Relaxed structures from a DFT study of interstitial H in amorphous In-Ga-Zn oxide (In:Ga:Zn = 10:1:1)

They can include metastable forms and reference structures, such as a clean host or a free molecule. Learned potentials proposed many of the starting structures, and made any amorphous part.

A periodic cell (Ga6HIn60O105Zn6, charge -1), relaxed in r2SCAN:
178
Lattice="13.2396 0 0 0 13.2396 0 0 0 13.2396" pbc="T T T"
O 9.872 10.201 0.05
O 7.196 11.623 0.042
O 5.034 7.781 0.346
In 6.455 9.71 0.448
Zn 9.18 12.129 0.415
In 8.388 3.117 0.531
O 1.713 3.325 0.608
In 2.152 11.504 0.58
O 11.386 12.499 0.615
O 6.211 1.2 0.696
O 9.76 1.595 0.749
In 0.904 8.187 0.71
O 12.864 5.077 0.798
In 6.002 5.959 0.855
O 1.604 0.312 1.096
O 6.476 3.898 1.133
O 7.985 6.415 1.235
O 2.554 6.87 1.24
O 4.03 12.208 1.204
In 10.905 5.361 1.286
In 9.492 8.379 1.339
O 0.192 11.015 1.306
O 12.415 1.779 1.404
O 2.282 9.632 1.556
In 3.053 4.846 1.752
O 4.051 2.919 1.983
O 7.841 9.388 2.01
O 9.436 4.111 2.138
H 7.97 2.254 2.166
In 0.218 3.461 2.197
O 5.23 9.944 2.184
In 12.798 12.996 2.154
In 3.773 8.375 2.301
O 8.894 12.54 2.329
In 7.303 0.631 2.503
In 2.794 1.318 2.49
In 10.526 2.2 2.638
O 0.041 8.003 2.617
O 10.58 9.684 2.621
O 10.324 6.831 2.725
O 4.907 5.414 2.781
Ga 5.75 3.627 2.893
Ga 4.623 11.628 2.903
O 11.756 3.9 3.298
O 1.579 4.9 3.275
In 0.958 10.111 3.308
In 8.654 5.634 3.362
In 9.046 10.82 3.405
Zn 6.593 8.938 3.462
O 6.156 12.402 3.59
O 6.122 2.034 3.723
O 1.27 2.183 3.682
O 0.847 12.281 3.697
O 3.724 0.17 3.822
O 11.571 0.644 3.818
In 11.504 8.276 3.819
O 3.3 10.83 3.961
O 9.059 1.762 4.11
O 4.902 8.061 4.086
O 2.215 8.419 4.122
O 6.941 4.497 4.154
In 0.979 6.776 4.176
O 7.574 7.205 4.176
O 7.713 9.901 4.735
O 12.688 9.871 4.727
In 5.702 6.216 4.764
O 12.275 6.63 5.02
In 5.448 0.665 5.08
In 13.025 1.336 5.121
In 1.76 3.832 5.17
In 2.384 12.382 5.156
In 8.035 3.112 5.349
In 11.522 4.672 5.296
O 9.444 4.766 5.271
In 9.865 0.39 5.415
In 3.636 9.304 5.414
O 9.864 11.58 5.356
O 10.344 8.58 5.615
O 13.027 3.313 5.816
O 4.321 5.078 5.831
O 7.485 0.002 5.861
O 1.534 5.768 5.964
In 8.322 8.071 5.953
O 2.98 2.652 6.284
In 11.331 10.363 6.269
In 7.226 11.251 6.255
O 5.264 10.372 6.35
O 3.984 0.034 6.452
O 1.041 0.273 6.455
O 6.271 2.359 6.498
O 6.43 7.12 6.634
O 2.523 10.793 6.648
O 11.625 0.627 6.74
Zn 11.532 7.406 6.838
O 9.155 2.006 6.862
In 4.705 3.514 7.197
In 3.106 6.172 7.236
O 3.688 8.115 7.179
O 12.643 9.004 7.417
O 7.696 9.591 7.41
O 11.447 5.508 7.515
O 9.417 7.345 7.746
Zn 1.242 9.889 7.716
In 7.385 0.951 7.794
In 2.565 1.168 7.762
In 5.635 8.8 7.789
In 4.275 11.685 7.792
Ga 12.938 13.17 7.924
O 6.417 12.239 8.209
Zn 6.303 6.176 8.327
O 10.548 10.648 8.345
In 10.62 1.947 8.393
O 0.163 11.45 8.532
O 4.548 5.205 8.621
In 9.498 5.435 8.58
O 7.509 4.771 8.656
O 12.577 2.976 8.802
In 12.969 5.008 8.822
O 3.616 2.637 8.886
O 1.752 5.623 8.909
In 8.97 9.042 8.927
O 8.986 0.475 9.145
O 0.972 0.743 9.118
O 4.734 10.171 9.219
O 3.53 13.054 9.209
O 6.816 7.887 9.345
O 11.714 0.417 9.426
In 12.195 9.61 9.424
O 6.558 1.964 9.458
O 1.807 9.321 9.527
O 9.89 3.541 9.555
O 12.82 7.554 9.801
In 10.257 12.137 9.928
In 6.371 11.209 10.143
In 4.654 1.281 10.227
Ga 13.136 1.905 10.242
In 3.143 4.332 10.171
O 8.389 10.736 10.207
In 1.594 7.378 10.308
In 6.757 3.955 10.403
O 10.386 8.839 10.481
In 0.808 12.152 10.466
O 9.845 6.013 10.599
O 4.045 7.405 10.836
O 12.343 5.187 10.942
In 3.395 9.698 10.923
In 7.985 0.931 10.966
O 1.443 2.976 10.986
O 12.155 11.129 10.976
O 4.832 3.405 11.143
Ga 10.713 4.13 11.117
O 6.106 13.076 11.069
In 6.026 7.773 11.254
In 11.498 7.256 11.399
O 11.863 2.653 11.563
O 2.098 5.673 11.6
O 0.224 0.557 11.71
O 6.719 5.727 11.73
Zn 9.023 9.694 11.712
O 2.296 11.387 11.732
O 5.388 9.998 11.755
O 9.622 13.082 11.78
O 7.626 2.743 11.863
O 2.182 8.32 12.219
O 3.87 1.15 12.288
In 0.532 4.403 12.305
O 7.741 8.36 12.35
In 8.637 6.253 12.358
In 1.841 1.538 12.618
Ga 3.409 6.829 12.624
O 9.829 4.412 12.739
O 12.601 8.636 12.675
In 11.357 1.038 12.786
In 11.912 10.596 13.086
In 5.46 12.772 13.057
In 5.029 2.839 13.191
O 4.208 5.131 13.23
O 10.414 7.054 13.206

A periodic cell (Ga6HIn60O105Zn6, charge -1), relaxed in HSE06:
178
Lattice="13.2396 0 0 0 13.2396 0 0 0 13.2396" pbc="T T T"
O 4.202 5.144 0.003
O 9.879 10.197 0.048
O 7.176 11.586 0.018
O 5.033 7.777 0.385
In 6.437 9.688 0.448
Zn 9.159 12.104 0.405
In 8.396 3.123 0.535
O 1.702 3.34 0.603
In 2.151 11.507 0.571
O 11.402 12.509 0.617
O 6.204 1.186 0.683
In 0.913 8.206 0.715
O 9.774 1.621 0.773
O 12.829 5.041 0.778
In 5.999 5.95 0.851
O 1.635 0.323 1.097
O 6.47 3.885 1.115
O 7.974 6.392 1.23
O 2.552 6.877 1.249
O 4.04 12.165 1.17
In 10.887 5.369 1.263
In 9.492 8.382 1.346
O 0.199 11.029 1.292
O 12.43 1.767 1.411
O 2.277 9.642 1.563
In 3.063 4.853 1.759
O 4.042 2.916 1.964
O 7.834 9.368 1.996
O 9.45 4.117 2.135
H 7.958 2.267 2.183
In 0.212 3.462 2.186
O 5.235 9.938 2.19
In 12.813 13 2.156
In 3.774 8.387 2.296
O 8.854 12.519 2.313
In 7.298 0.642 2.49
In 2.785 1.339 2.505
O 0.045 8.004 2.618
O 10.552 9.665 2.644
In 10.533 2.204 2.653
O 10.324 6.822 2.716
O 4.92 5.389 2.784
Ga 5.767 3.623 2.885
Ga 4.62 11.623 2.885
O 11.768 3.872 3.308
O 1.579 4.901 3.262
In 0.944 10.103 3.307
In 8.66 5.625 3.362
In 9.038 10.823 3.403
Zn 6.599 8.929 3.463
O 6.138 12.427 3.561
O 6.102 2.033 3.725
O 1.266 2.197 3.688
O 0.854 12.25 3.687
O 3.704 0.173 3.811
O 11.599 0.658 3.829
In 11.504 8.262 3.815
O 3.324 10.836 3.971
O 9.082 1.752 4.127
O 4.898 8.044 4.074
O 2.209 8.436 4.122
O 6.961 4.487 4.151
In 0.993 6.783 4.16
O 7.588 7.191 4.191
O 7.718 9.913 4.734
O 12.67 9.858 4.715
In 5.715 6.212 4.764
O 12.293 6.623 5.009
In 5.445 0.651 5.062
In 13.026 1.359 5.142
In 2.385 12.376 5.148
In 1.746 3.84 5.163
In 8.047 3.097 5.347
O 9.461 4.738 5.254
In 11.527 4.68 5.278
O 9.889 11.591 5.339
In 9.892 0.39 5.424
In 3.64 9.306 5.405
O 10.343 8.557 5.618
O 13.025 3.334 5.819
O 4.357 5.084 5.847
O 1.576 5.776 5.928
O 7.453 13.228 5.869
In 8.319 8.071 5.96
O 2.952 2.683 6.309
In 11.316 10.343 6.251
In 7.208 11.245 6.257
O 3.984 0.039 6.434
O 1.045 0.278 6.45
O 5.262 10.37 6.353
O 6.283 2.374 6.509
O 6.436 7.125 6.632
O 2.529 10.797 6.644
O 11.639 0.634 6.745
Zn 11.556 7.407 6.838
O 9.156 1.976 6.866
O 3.709 8.101 7.146
In 4.699 3.508 7.189
In 3.114 6.17 7.227
O 12.627 9.028 7.425
O 7.696 9.593 7.398
O 11.461 5.531 7.539
Zn 1.255 9.9 7.742
In 7.376 0.946 7.794
In 2.567 1.17 7.761
O 9.397 7.355 7.762
In 5.628 8.804 7.782
In 4.283 11.696 7.78
Ga 12.945 13.171 7.934
O 6.419 12.239 8.213
Zn 6.305 6.17 8.318
O 10.535 10.667 8.345
In 10.612 1.94 8.406
O 4.528 5.202 8.613
In 9.509 5.468 8.615
O 0.17 11.451 8.561
O 7.525 4.798 8.719
O 12.583 2.942 8.797
In 12.97 4.953 8.814
O 3.62 2.639 8.888
O 1.726 5.625 8.895
In 8.966 9.068 8.916
O 0.976 0.735 9.123
O 8.975 0.487 9.157
O 4.74 10.187 9.207
O 3.558 13.08 9.179
O 6.787 7.896 9.332
O 11.705 0.403 9.418
In 12.159 9.634 9.421
O 6.557 1.957 9.467
O 9.938 3.574 9.532
O 1.882 9.263 9.499
O 12.817 7.636 9.865
In 10.239 12.151 9.931
In 6.36 11.209 10.142
In 4.655 1.286 10.226
In 3.148 4.33 10.157
O 8.371 10.736 10.205
Ga 13.139 1.899 10.254
In 1.578 7.367 10.31
In 6.76 3.946 10.428
O 10.363 8.847 10.472
In 0.78 12.157 10.49
O 9.861 6.026 10.623
O 12.359 5.189 10.927
O 4.062 7.413 10.874
In 3.401 9.678 10.917
In 7.971 0.923 10.968
O 1.431 2.984 10.994
O 12.14 11.131 10.984
Ga 10.727 4.136 11.12
O 6.099 13.07 11.073
O 4.837 3.411 11.152
In 6.037 7.767 11.241
In 11.485 7.288 11.412
O 11.837 2.629 11.551
O 2.115 5.667 11.576
O 0.239 0.566 11.715
O 6.725 5.73 11.733
Zn 9.007 9.691 11.716
O 5.378 9.983 11.744
O 2.266 11.356 11.725
O 9.604 13.085 11.782
O 7.664 2.738 11.858
O 2.167 8.302 12.217
O 3.859 1.165 12.275
In 0.549 4.427 12.299
O 7.726 8.353 12.346
In 8.632 6.255 12.363
In 1.841 1.555 12.627
Ga 3.412 6.835 12.633
O 9.826 4.42 12.733
O 12.579 8.639 12.728
In 11.346 1.048 12.809
In 11.91 10.607 13.091
In 5.47 12.758 13.055
In 5.02 2.822 13.196
O 10.394 7.065 13.207

A periodic cell (Ga6HIn60O105Zn6, charge -1), relaxed in r2SCAN:
178
Lattice="13.2396 0 0 0 13.2396 0 0 0 13.2396" pbc="T T T"
O 4.2 5.044 0.036
In 11.837 10.533 0.014
In 5.755 0.029 0.135
O 9.776 10.216 0.07
O 5.035 7.686 0.163
O 7.147 11.748 0.228
In 8.352 3.07 0.297
In 6.375 9.8 0.428
In 0.953 8.13 0.614
In 2.201 11.477 0.605
Zn 9.104 12.15 0.572
O 11.312 12.457 0.741
O 9.54 1.473 0.84
O 1.781 3.199 0.788
O 12.874 5.022 0.808
In 6.003 5.962 0.919
O 1.582 0.248 1.14
O 6.513 3.882 1.148
O 2.496 6.794 1.111
O 4.123 12.269 1.118
In 10.898 5.298 1.345
O 7.981 6.417 1.259
In 9.388 8.33 1.298
O 12.301 1.783 1.424
O 2.329 9.538 1.479
O 0.227 11.047 1.468
In 3.07 4.853 1.831
O 7.773 9.373 2
O 6.248 1.235 2.117
O 4.144 2.995 2.146
O 9.254 3.963 2.1
O 5.086 9.871 2.127
In 0.178 3.447 2.226
In 12.768 13.029 2.194
In 3.813 8.152 2.341
In 2.754 1.415 2.413
O 10.678 9.575 2.476
In 10.405 2.225 2.633
O 0.087 7.922 2.568
O 8.894 12.386 2.57
O 4.72 6.063 2.667
O 10.247 6.763 2.726
Ga 5.961 2.986 2.756
Ga 4.389 11.555 2.82
O 11.656 4.004 3.214
In 0.996 9.925 3.236
O 1.571 4.884 3.296
In 8.556 5.523 3.284
Zn 6.62 8.837 3.431
In 7.436 0.254 3.465
In 9.305 10.649 3.537
O 3.655 0.105 3.693
O 1.285 2.22 3.684
In 11.527 8.177 3.743
H 6.495 11.092 3.827
O 5.965 11.912 3.791
O 11.386 0.817 3.88
O 2.979 10.833 3.874
O 6.766 4.203 4.003
O 0.561 12.693 4.003
O 8.801 1.793 4.06
O 2.312 8.266 4.075
In 0.977 6.715 4.181
O 7.525 7.078 4.17
O 4.973 8.222 4.242
In 5.602 6.218 4.701
O 12.767 9.77 4.672
O 7.704 9.938 4.699
O 12.271 6.607 4.987
In 13.048 1.216 5.111
In 4.798 1.372 5.069
In 1.775 3.781 5.176
O 9.415 4.791 5.24
In 2.282 12.409 5.187
In 11.529 4.654 5.288
O 10.129 11.553 5.298
In 9.924 0.382 5.426
In 3.585 9.35 5.408
In 8.064 3.204 5.478
O 10.319 8.598 5.495
O 13.007 3.248 5.73
O 7.745 13.128 5.698
O 4.245 5.075 5.761
In 8.306 8.035 5.926
O 1.473 5.693 5.987
O 3.164 2.563 6.139
In 11.428 10.302 6.271
In 7.165 11.245 6.302
O 3.87 0.044 6.412
O 5.218 10.392 6.367
O 6.327 2.427 6.55
O 1.071 0.342 6.627
O 6.418 7.123 6.601
O 2.482 10.808 6.636
O 11.657 0.553 6.777
O 9.211 1.972 6.811
Zn 11.581 7.398 6.798
In 4.743 3.608 7.249
In 3.054 6.211 7.19
O 3.633 8.149 7.171
O 12.643 8.975 7.425
O 7.658 9.55 7.38
O 11.553 5.524 7.451
O 9.463 7.381 7.694
In 7.426 0.937 7.753
In 5.583 8.79 7.783
Zn 1.251 9.898 7.77
In 4.287 11.757 7.762
In 2.556 1.218 7.899
Ga 12.986 13.137 8.001
O 6.457 12.28 8.131
Zn 6.405 6.208 8.306
In 10.696 1.861 8.357
O 10.5 10.603 8.368
O 7.593 4.761 8.526
O 4.615 5.327 8.48
In 9.583 5.477 8.498
O 0.108 11.373 8.599
O 12.793 2.789 8.737
In 12.954 4.833 8.849
O 3.571 2.782 8.887
O 1.751 5.653 8.909
In 8.922 9.045 8.921
O 9 0.483 9.133
O 10.252 3.661 9.227
O 4.718 10.244 9.201
O 3.685 13.17 9.201
O 1.016 0.603 9.307
O 6.765 7.892 9.366
O 11.727 0.334 9.463
O 6.618 1.958 9.473
O 1.894 9.285 9.5
In 12.103 9.591 9.457
O 12.803 7.622 9.868
In 10.189 12.12 9.963
In 3.386 4.699 10.171
O 8.338 10.72 10.221
In 6.328 11.247 10.194
In 4.715 1.371 10.299
Ga 13.088 1.83 10.334
In 6.972 3.949 10.336
In 1.576 7.37 10.29
O 10.306 8.732 10.485
O 9.761 5.894 10.594
In 0.6 12.114 10.598
O 4.113 6.813 10.791
O 12.287 5.117 10.907
In 3.358 9.859 10.908
In 7.959 0.983 11.01
O 4.965 3.525 10.987
O 1.312 2.872 11.13
Ga 10.447 3.97 11.085
O 12.019 11.066 11.072
O 6.053 13.045 11.143
O 8.604 3.029 11.307
In 5.977 7.675 11.295
In 11.472 7.153 11.388
O 11.652 2.535 11.495
O 1.998 5.652 11.649
Zn 9.006 9.647 11.711
O 5.376 9.875 11.703
O 6.784 5.615 11.765
O 2.206 11.428 11.761
O 9.573 13.063 11.812
O 0.093 0.506 11.867
O 2.344 8.33 12.092
In 0.466 4.372 12.298
O 3.914 1.343 12.434
In 8.656 6.242 12.385
O 7.713 8.338 12.382
Ga 3.41 6.753 12.594
In 1.805 1.491 12.66
O 6.727 1.809 12.682
O 12.624 8.651 12.681
In 11.22 0.983 12.828
O 9.93 4.466 12.869
In 4.987 3.097 13.053
O 10.429 7.069 13.21

A periodic cell (Ga6HIn60O105Zn6, charge -1), relaxed in HSE06:
178
Lattice="13.2396 0 0 0 13.2396 0 0 0 13.2396" pbc="T T T"
O 4.203 5.03 0.048
In 11.847 10.545 0.003
In 5.765 0.02 0.14
O 9.796 10.202 0.072
O 5.043 7.665 0.156
O 7.123 11.717 0.204
In 8.347 3.065 0.308
In 6.346 9.779 0.42
In 0.971 8.136 0.611
In 2.203 11.482 0.596
Zn 9.081 12.098 0.571
O 11.336 12.455 0.743
O 1.777 3.205 0.798
O 12.847 4.99 0.792
O 9.553 1.495 0.851
In 6.002 5.948 0.923
O 1.604 0.258 1.132
O 6.506 3.864 1.14
O 2.501 6.792 1.104
O 4.128 12.252 1.097
In 10.885 5.289 1.337
O 7.973 6.395 1.262
In 9.382 8.321 1.31
O 12.305 1.766 1.442
O 2.327 9.539 1.468
O 0.244 11.058 1.479
In 3.081 4.85 1.835
O 7.74 9.329 1.96
O 6.264 1.217 2.101
O 4.139 2.986 2.143
O 9.263 3.96 2.102
O 5.064 9.867 2.115
In 0.173 3.444 2.216
In 12.791 13.033 2.19
In 3.814 8.15 2.339
In 2.742 1.426 2.426
O 10.634 9.543 2.517
In 10.406 2.227 2.646
O 0.095 7.914 2.567
O 8.857 12.356 2.565
O 4.723 6.071 2.663
O 10.25 6.743 2.721
Ga 5.956 2.961 2.757
Ga 4.371 11.554 2.811
O 11.662 3.996 3.205
In 1.001 9.9 3.224
O 1.576 4.884 3.284
In 8.555 5.507 3.286
Zn 6.637 8.828 3.433
In 7.43 0.25 3.471
In 9.322 10.668 3.568
O 3.619 0.086 3.674
O 1.276 2.233 3.681
In 11.531 8.153 3.742
H 6.486 11.096 3.795
O 5.954 11.907 3.773
O 11.375 0.842 3.908
O 2.961 10.827 3.87
O 6.783 4.188 3.984
O 0.55 12.728 4.012
O 8.798 1.775 4.059
O 2.322 8.259 4.063
In 0.991 6.71 4.166
O 7.542 7.061 4.19
O 4.978 8.227 4.233
In 5.612 6.235 4.7
O 12.77 9.751 4.652
O 7.723 9.94 4.696
In 4.79 1.369 5.04
O 12.288 6.591 4.981
In 13.039 1.223 5.124
In 1.754 3.78 5.167
O 9.425 4.746 5.221
In 2.271 12.41 5.182
In 11.525 4.652 5.267
O 10.184 11.558 5.294
In 9.932 0.382 5.441
In 3.589 9.356 5.396
In 8.059 3.178 5.464
O 10.332 8.571 5.511
O 12.997 3.258 5.722
O 7.775 13.101 5.684
O 4.284 5.091 5.763
In 8.308 8.039 5.94
O 1.513 5.695 5.957
O 3.139 2.586 6.146
In 11.441 10.277 6.251
In 7.154 11.247 6.294
O 3.851 0.057 6.394
O 5.216 10.403 6.366
O 1.069 0.35 6.634
O 6.375 2.476 6.613
O 6.423 7.15 6.599
O 2.487 10.812 6.623
O 11.663 0.566 6.793
O 9.213 1.952 6.814
Zn 11.595 7.393 6.801
O 3.653 8.143 7.135
In 4.735 3.603 7.225
In 3.069 6.214 7.174
O 12.633 8.995 7.436
O 7.662 9.566 7.374
O 11.557 5.536 7.478
O 9.437 7.388 7.716
In 4.302 11.788 7.747
In 7.429 0.949 7.764
In 5.577 8.81 7.779
Zn 1.272 9.918 7.794
In 2.555 1.23 7.895
Ga 12.989 13.149 8.015
O 6.462 12.301 8.109
Zn 6.403 6.221 8.295
In 10.687 1.866 8.368
O 10.499 10.626 8.384
O 4.606 5.324 8.454
In 9.592 5.499 8.537
O 7.606 4.807 8.585
O 0.123 11.383 8.627
O 12.769 2.793 8.756
O 3.581 2.789 8.879
In 12.954 4.821 8.858
O 1.743 5.664 8.896
In 8.929 9.08 8.909
O 8.994 0.494 9.147
O 10.235 3.663 9.237
O 4.723 10.285 9.192
O 3.699 13.201 9.176
O 1.012 0.617 9.313
O 6.719 7.913 9.357
O 11.72 0.337 9.467
O 6.625 1.952 9.499
O 1.965 9.233 9.472
In 12.087 9.618 9.461
O 12.812 7.689 9.924
In 10.179 12.139 9.967
In 3.416 4.722 10.151
O 8.323 10.72 10.225
In 6.321 11.247 10.202
In 4.719 1.38 10.295
In 6.977 3.944 10.346
In 1.572 7.36 10.288
Ga 13.071 1.834 10.35
O 10.297 8.738 10.473
O 9.781 5.897 10.619
In 0.591 12.137 10.611
O 4.134 6.786 10.802
O 12.304 5.138 10.9
In 3.358 9.849 10.902
In 7.951 0.983 11.019
O 4.971 3.535 10.982
Ga 10.43 3.959 11.096
O 12.024 11.075 11.078
O 6.047 13.039 11.141
O 1.272 2.874 11.153
O 8.591 3.023 11.327
In 5.983 7.659 11.289
In 11.462 7.17 11.395
O 11.62 2.519 11.501
O 2.016 5.64 11.628
Zn 9.002 9.633 11.715
O 5.359 9.858 11.691
O 6.797 5.612 11.765
O 2.182 11.394 11.757
O 9.562 13.063 11.816
O 0.099 0.513 11.876
O 2.348 8.31 12.078
In 0.473 4.4 12.29
O 3.9 1.368 12.412
In 8.651 6.242 12.393
O 7.705 8.325 12.365
Ga 3.42 6.741 12.591
In 1.8 1.514 12.668
O 6.72 1.794 12.684
O 12.619 8.656 12.728
In 11.207 0.98 12.847
O 9.909 4.468 12.873
In 4.992 3.093 13.041
O 10.415 7.075 13.21

A periodic cell (Ga6In60O105Zn6), relaxed in r2SCAN:
177
Lattice="13.2396 0 0 0 13.2396 0 0 0 13.2396" pbc="T T T"
O 9.794 10.22 0.008
In 11.859 10.545 0.002
O 7.118 11.696 0.078
O 5.054 7.737 0.184
In 8.358 3.057 0.322
In 6.42 9.752 0.397
Zn 9.067 12.136 0.445
In 0.991 8.146 0.581
In 2.244 11.503 0.648
O 11.342 12.464 0.719
O 1.841 3.167 0.775
O 12.895 5.012 0.754
In 6.047 5.988 0.845
O 9.572 1.495 0.851
O 1.585 0.258 1.117
O 2.55 6.811 1.075
O 6.553 3.901 1.151
O 8.026 6.423 1.201
O 4.144 12.354 1.235
In 10.912 5.299 1.286
In 9.434 8.328 1.257
O 12.331 1.798 1.388
O 2.388 9.543 1.44
O 0.263 11.042 1.457
In 3.099 4.881 1.785
O 7.833 9.385 1.953
O 4.187 3.032 2.121
O 9.271 4.004 2.087
O 5.175 9.971 2.148
In 0.198 3.465 2.184
In 12.774 13.035 2.182
In 3.881 8.195 2.285
In 2.736 1.473 2.369
O 10.742 9.584 2.412
O 8.826 12.374 2.427
O 0.126 7.908 2.523
In 10.449 2.262 2.622
O 4.809 5.985 2.635
O 10.308 6.78 2.674
Ga 5.924 3.382 2.823
Ga 4.53 11.62 2.952
O 11.688 4.031 3.18
In 1.036 9.913 3.197
O 1.612 4.887 3.253
In 8.625 5.595 3.292
Zn 6.627 9.022 3.423
In 9.338 10.67 3.433
In 7.511 0.2 3.509
O 6.091 1.694 3.466
O 1.258 2.241 3.644
O 3.508 0.199 3.729
In 11.574 8.186 3.707
O 11.427 0.846 3.847
O 3.023 10.852 3.854
O 8.892 1.768 4.049
O 2.343 8.251 4.014
O 0.519 12.676 3.997
O 6.816 4.395 4.099
O 7.583 7.162 4.123
O 5.863 12.232 4.125
In 1.006 6.706 4.155
O 4.992 8.249 4.171
In 5.663 6.292 4.683
O 12.848 9.724 4.658
O 7.829 9.927 4.674
O 12.305 6.604 4.968
In 4.882 1.049 5.06
In 13.064 1.244 5.083
In 1.832 3.761 5.126
O 10.29 11.586 5.117
O 9.458 4.761 5.204
In 2.219 12.374 5.165
In 11.568 4.653 5.264
In 9.99 0.386 5.428
In 8.087 3.171 5.415
In 3.556 9.321 5.375
O 10.381 8.592 5.471
O 13.058 3.267 5.729
O 4.303 5.076 5.711
O 7.885 13.107 5.738
In 8.337 8.101 5.881
O 3.256 2.502 6.002
O 1.518 5.662 5.956
In 7.009 11.262 6.075
In 11.466 10.313 6.201
O 5.147 10.35 6.337
O 6.25 2.273 6.359
O 3.805 13.21 6.435
O 1.047 0.346 6.602
O 6.446 7.144 6.558
O 2.44 10.772 6.604
O 11.649 0.618 6.779
O 9.178 2.015 6.83
Zn 11.562 7.406 6.769
In 4.764 3.554 7.145
In 3.109 6.179 7.149
O 3.645 8.121 7.144
O 7.629 9.626 7.32
O 11.542 5.519 7.449
O 12.644 8.987 7.402
In 7.437 0.887 7.711
O 9.464 7.398 7.657
In 5.605 8.789 7.735
Zn 1.225 9.882 7.748
In 2.547 1.197 7.842
In 4.218 11.693 7.764
O 6.388 12.269 8.036
Ga 12.96 13.161 7.991
Zn 6.418 6.211 8.248
O 10.525 10.653 8.308
In 10.655 1.906 8.379
O 4.66 5.257 8.441
O 7.597 4.758 8.463
In 9.584 5.489 8.487
O 0.119 11.405 8.585
O 3.562 2.772 8.799
O 12.709 2.856 8.753
In 13.017 4.885 8.79
In 8.951 9.117 8.819
O 1.796 5.667 8.881
O 8.971 0.479 9.146
O 4.717 10.209 9.178
O 3.624 13.134 9.193
O 0.995 0.647 9.268
O 10.084 3.634 9.333
O 6.778 7.893 9.306
O 6.575 1.978 9.359
In 12.115 9.623 9.419
O 11.706 0.373 9.452
O 1.897 9.331 9.496
O 12.838 7.634 9.827
In 10.205 12.136 9.95
In 3.417 4.691 10.141
In 6.359 11.232 10.065
In 4.676 1.387 10.188
O 8.362 10.743 10.175
Ga 13.083 1.848 10.307
In 6.936 3.961 10.264
In 1.611 7.394 10.253
O 10.324 8.768 10.411
O 9.818 5.953 10.561
In 0.639 12.121 10.577
O 4.148 6.804 10.766
O 12.322 5.138 10.867
In 3.368 9.885 10.907
In 7.93 0.962 11
O 4.96 3.47 10.988
O 12.037 11.086 11.046
O 6.062 13.063 11
O 1.336 2.875 11.091
Ga 10.615 4.075 11.07
In 5.998 7.701 11.226
O 8.325 2.957 11.435
In 11.5 7.218 11.351
O 11.688 2.56 11.503
O 2.031 5.653 11.613
O 6.787 5.646 11.706
Zn 9.021 9.638 11.651
O 5.387 9.906 11.667
O 0.093 0.508 11.827
O 2.247 11.464 11.786
O 9.563 13.074 11.816
O 2.375 8.327 12.06
O 3.891 1.272 12.341
In 0.505 4.373 12.256
In 8.673 6.239 12.327
O 7.724 8.338 12.324
In 1.798 1.47 12.616
Ga 3.438 6.747 12.559
O 12.655 8.67 12.652
In 11.235 0.998 12.826
O 9.932 4.441 12.797
O 6.607 1.602 13.081
In 4.993 3.023 13.069
In 5.569 13.036 13.094
O 4.252 5.03 13.233
O 10.456 7.058 13.161
